Relaxed structures: K2Ag2TiS4

In K2Ag2TiS4, every K atom was replaced by Li, Na or Cs. Each began in the structure of K2Ag2TiS4, and the atoms and the lattice relaxed within its symmetry.

K2Ag2TiS4 (C222), relaxed in WC (GPAW):
{"group": "C222", "cell": {"a": 5.86, "b": 12.781, "c": 5.835}, "sites": [["Ag", "2a", 0, 0, 0], ["Ag", "2c", 0, 0.5, 0.5], ["K", "4k", 0.25, 0.25, 0.2592], ["S", "8l", 0.2196, 0.3904, 0.7805], ["Ti", "2b", 0, 0.5, 0]]}

K2Ag2TiS4 (C222), relaxed in HSE12s+SOC (our DFT code):
{"group": "C222", "cell": {"a": 6.014, "b": 13.063, "c": 5.987}, "sites": [["Ag", "2a", 0, 0, 0], ["Ag", "2c", 0, 0.5, 0.5], ["K", "4k", 0.25, 0.25, 0.2515], ["S", "8l", 0.2114, 0.3932, 0.788], ["Ti", "2b", 0, 0.5, 0]]}

K2Ag2TiS4 (C222), relaxed in LDA (CP2K):
{"group": "C222", "cell": {"a": 5.777, "b": 12.454, "c": 5.744}, "sites": [["Ag", "2a", 0, 0, 0], ["Ag", "2c", 0, 0.5, 0.5], ["K", "4k", 0.25, 0.25, 0.2638], ["S", "8l", 0.221, 0.388, 0.7793], ["Ti", "2b", 0, 0.5, 0]]}

Li2Ag2TiS4 (C222), unstable to distortion according to a learned potential, relaxed in PBEsol (our DFT code):
{"group": "C222", "cell": {"a": 5.763, "b": 12.16, "c": 5.855}, "sites": [["Ag", "2a", 0, 0, 0], ["Ag", "2c", 0, 0.5, 0.5], ["Li", "4k", 0.25, 0.25, 0.0967], ["S", "8l", 0.219, 0.3845, 0.7812], ["Ti", "2b", 0, 0.5, 0]]}

Li2Ag2TiS4 (C222), unstable to distortion according to a learned potential, relaxed in WC (GPAW):
{"group": "C222", "cell": {"a": 5.76, "b": 12.168, "c": 5.864}, "sites": [["Ag", "2a", 0, 0, 0], ["Ag", "2c", 0, 0.5, 0.5], ["Li", "4k", 0.25, 0.25, 0.1043], ["S", "8l", 0.2188, 0.384, 0.7813], ["Ti", "2b", 0, 0.5, 0]]}

Li2Ag2TiS4 (C222), unstable to distortion according to a learned potential, relaxed in HSE06 (our DFT code):
{"group": "C222", "cell": {"a": 6.002, "b": 12.524, "c": 6.071}, "sites": [["Ag", "2a", 0, 0, 0], ["Ag", "2c", 0, 0.5, 0.5], ["Li", "4k", 0.25, 0.25, 0.054], ["S", "8l", 0.2115, 0.3894, 0.7891], ["Ti", "2b", 0, 0.5, 0]]}

Li2Ag2TiS4 (C222), unstable to distortion according to a learned potential, relaxed in HSE12s+SOC (our DFT code):
{"group": "C222", "cell": {"a": 6.04, "b": 12.55, "c": 6.107}, "sites": [["Ag", "2a", 0, 0, 0], ["Ag", "2c", 0, 0.5, 0.5], ["Li", "4k", 0.25, 0.25, 0.0485], ["S", "8l", 0.2099, 0.3902, 0.7908], ["Ti", "2b", 0, 0.5, 0]]}

Na2Ag2TiS4 (C222), unstable to distortion according to a learned potential, relaxed in PBEsol (our DFT code):
{"group": "C222", "cell": {"a": 5.739, "b": 12.319, "c": 5.772}, "sites": [["Ag", "2a", 0, 0, 0], ["Ag", "2c", 0, 0.5, 0.5], ["Na", "4k", 0.25, 0.25, 0.2188], ["S", "8l", 0.2204, 0.3847, 0.7791], ["Ti", "2b", 0, 0.5, 0]]}

Na2Ag2TiS4 (C222), unstable to distortion according to a learned potential, relaxed in WC (GPAW):
{"group": "C222", "cell": {"a": 5.75, "b": 12.326, "c": 5.78}, "sites": [["Ag", "2a", 0, 0, 0], ["Ag", "2c", 0, 0.5, 0.5], ["Na", "4k", 0.25, 0.25, 0.2201], ["S", "8l", 0.2202, 0.3844, 0.7793], ["Ti", "2b", 0, 0.5, 0]]}

Na2Ag2TiS4 (C222), unstable to distortion according to a learned potential, relaxed in HSE06 (our DFT code):
{"group": "C222", "cell": {"a": 5.868, "b": 12.637, "c": 5.968}, "sites": [["Ag", "2a", 0, 0, 0], ["Ag", "2c", 0, 0.5, 0.5], ["Na", "4k", 0.25, 0.25, 0.1881], ["S", "8l", 0.2129, 0.3876, 0.7868], ["Ti", "2b", 0, 0.5, 0]]}

Na2Ag2TiS4 (C222), unstable to distortion according to a learned potential, relaxed in HSE12s+SOC (our DFT code):
{"group": "C222", "cell": {"a": 5.887, "b": 12.644, "c": 6.0}, "sites": [["Ag", "2a", 0, 0, 0], ["Ag", "2c", 0, 0.5, 0.5], ["Na", "4k", 0.25, 0.25, 0.1839], ["S", "8l", 0.2112, 0.388, 0.7885], ["Ti", "2b", 0, 0.5, 0]]}

Cs2Ag2TiS4 (C222), relaxed in PBEsol (our DFT code):
{"group": "C222", "cell": {"a": 5.948, "b": 13.661, "c": 5.922}, "sites": [["Ag", "2a", 0, 0, 0], ["Ag", "2c", 0, 0.5, 0.5], ["Cs", "4k", 0.25, 0.25, 0.269], ["S", "8l", 0.2189, 0.3998, 0.7821], ["Ti", "2b", 0, 0.5, 0]]}

Cs2Ag2TiS4 (C222), relaxed in WC (GPAW):
{"group": "C222", "cell": {"a": 5.96, "b": 13.645, "c": 5.933}, "sites": [["Ag", "2a", 0, 0, 0], ["Ag", "2c", 0, 0.5, 0.5], ["Cs", "4k", 0.25, 0.25, 0.2692], ["S", "8l", 0.2187, 0.3995, 0.7823], ["Ti", "2b", 0, 0.5, 0]]}

Cs2Ag2TiS4 (C222), relaxed in HSE06 (our DFT code):
{"group": "C222", "cell": {"a": 6.127, "b": 13.948, "c": 6.089}, "sites": [["Ag", "2a", 0, 0, 0], ["Ag", "2c", 0, 0.5, 0.5], ["Cs", "4k", 0.25, 0.25, 0.267], ["S", "8l", 0.2117, 0.402, 0.7888], ["Ti", "2b", 0, 0.5, 0]]}

Cs2Ag2TiS4 (C222), relaxed in HSE12s+SOC (our DFT code):
{"group": "C222", "cell": {"a": 6.145, "b": 13.899, "c": 6.101}, "sites": [["Ag", "2a", 0, 0, 0], ["Ag", "2c", 0, 0.5, 0.5], ["Cs", "4k", 0.25, 0.25, 0.2676], ["S", "8l", 0.2103, 0.4018, 0.7901], ["Ti", "2b", 0, 0.5, 0]]}

Cs2Ag2TiS4 (C222), relaxed in LDA (CP2K):
{"group": "C222", "cell": {"a": 5.894, "b": 13.331, "c": 5.869}, "sites": [["Ag", "2a", 0, 0, 0], ["Ag", "2c", 0, 0.5, 0.5], ["Cs", "4k", 0.25, 0.25, 0.2731], ["S", "8l", 0.22, 0.398, 0.7818], ["Ti", "2b", 0, 0.5, 0]]}
